Relaxed structures from a DFT study of the aqueous oxidation of the Si-Ge bond of Si(OSiH3)3-GeH3 (a cluster model of SiGe under its native oxide) by H2O2; 3 further explicit waters

They can include metastable forms and fragments. Learned potentials proposed many of the starting structures.

The reactants' complex (1 Ge, 20 H, 8 O and 4 Si atoms, singlet), relaxed in B3LYP-D4 in a continuum of water:
33
pbc="F F F"
Si 1.318 -2.585 -0.312
O 1.024 -0.981 -0.547
Si 1.204 0.577 -0.124
O 0.343 1.427 -1.235
Si -0.036 3.004 -1.619
O 0.479 0.837 1.326
Si 0.669 0.627 2.962
Ge 3.493 1.221 -0.071
O -2.673 0.812 -1.846
O -1.724 -0.168 -2.306
O -2.452 0.676 0.802
O -2.345 -2.614 -1.153
O -2.29 -1.964 1.487
H 0.777 -3.325 -1.474
H 0.651 -3.033 0.933
H 2.779 -2.808 -0.204
H 1.194 3.824 -1.523
H -0.553 3.008 -3.002
H -1.053 3.514 -0.674
H -0.338 1.476 3.635
H 0.448 -0.798 3.3
H 2.038 1.034 3.354
H 3.631 2.684 0.386
H 4.115 1.072 -1.472
H 4.261 0.319 0.913
H -2.626 0.726 -0.845
H -0.861 0.24 -2.07
H -1.551 1.003 0.967
H -2.415 -0.271 1.093
H -2.073 -1.774 -1.587
H -1.771 -3.297 -1.532
H -2.239 -2.308 0.56
H -1.422 -2.151 1.876

The products' complex (1 Ge, 20 H, 8 O and 4 Si atoms, singlet), relaxed in B3LYP-D4 in a continuum of water:
33
pbc="F F F"
Si 3.083 -0.972 -0.074
O 1.727 -0.087 -0.39
Si 0.547 0.827 0.227
O 1.104 2.282 0.68
Si 1.742 3.734 0.232
O -0.033 0.115 1.583
Si -0.294 0.55 3.165
Ge -2.202 1.872 -0.911
O -0.95 -2.53 0.832
O -0.61 0.955 -0.892
O -0.862 -1.229 -2.656
O -2.956 -1.841 -0.963
O 0.676 -3.126 -1.31
H 2.781 -2.025 0.922
H 4.132 -0.073 0.465
H 3.546 -1.573 -1.343
H 3.213 3.605 0.106
H 1.165 4.159 -1.065
H 1.41 4.72 1.285
H -0.971 -0.592 3.815
H -1.151 1.757 3.216
H 1.002 0.826 3.827
H -2.841 1.447 -2.233
H -1.826 3.358 -0.859
H -2.975 1.407 0.329
H -0.64 -1.671 1.176
H -3.482 -2.588 -1.287
H -0.253 -1.908 -2.282
H -0.678 -0.423 -2.13
H -2.298 -1.654 -1.678
H -1.733 -2.304 0.275
H 0.147 -2.982 -0.486
H 0.48 -4.037 -1.577

An intermediate (1 Ge, 20 H, 8 O and 4 Si atoms, singlet), relaxed in B3LYP-D4 in a continuum of water:
33
pbc="F F F"
Si -0.345 -2.438 -2.868
O -0.216 -0.944 -2.183
Si -0.727 -0.339 -0.705
O 0.424 -0.549 0.515
Si 2.024 -0.925 0.625
O -1.626 -1.772 -0.3
Si -1.597 -2.798 0.972
Ge -2.697 0.976 -0.272
O 1.37 1.177 -1.753
O 0.011 1.292 -1.215
O 0.39 2.924 0.679
O 2.947 3.316 0.728
O -0.244 1.279 2.58
H 0.214 -3.496 -1.992
H -1.752 -2.765 -3.2
H 0.446 -2.393 -4.123
H 2.49 -1.603 -0.607
H 2.837 0.291 0.867
H 2.195 -1.838 1.781
H -0.31 -3.536 1.066
H -1.814 -2.085 2.259
H -2.689 -3.788 0.793
H -2.587 2.517 -0.346
H -3.817 0.567 -1.261
H -3.236 0.64 1.141
H 1.234 0.465 -2.41
H 0.221 2.281 -0.13
H 1.394 3.09 0.728
H 0.128 2.379 1.499
H 3.252 3.849 1.48
H 3.385 2.455 0.835
H -0.116 0.486 2.017
H -1.19 1.284 2.8

An intermediate (1 Ge, 20 H, 8 O and 4 Si atoms, singlet), relaxed in B3LYP-D4 in a continuum of water:
33
pbc="F F F"
Si -0.007 2.593 -2.755
O -0.092 1.234 -1.829
Si 0.511 0.428 -0.506
O -0.192 0.804 0.967
Si -1.694 1.298 1.467
O -0.945 -0.767 -0.836
Si -1.864 -0.794 -2.258
Ge 2.502 1.794 -0.122
O 1.267 -2.259 -0.815
O 1.629 -0.85 -0.596
O 1.371 -0.433 3.017
O 1.021 -2.843 1.838
O -1.464 -2.577 0.843
H -0.577 3.744 -2.015
H -0.796 2.342 -3.982
H 1.401 2.886 -3.115
H -2.353 2.068 0.387
H -2.531 0.128 1.823
H -1.503 2.152 2.661
H -2.698 -2.009 -2.115
H -2.731 0.397 -2.341
H -0.985 -0.918 -3.436
H 2.134 3.308 -0.066
H 3.621 1.704 -1.195
H 3.206 1.505 1.229
H 1.263 -2.588 0.12
H -1.139 -1.52 -0.139
H 0.899 -0.331 3.857
H 0.86 0.1 2.373
H -0.62 -2.758 1.332
H 1.384 -3.584 2.345
H -2.087 -2.234 1.503
H 1.206 -2.017 2.358
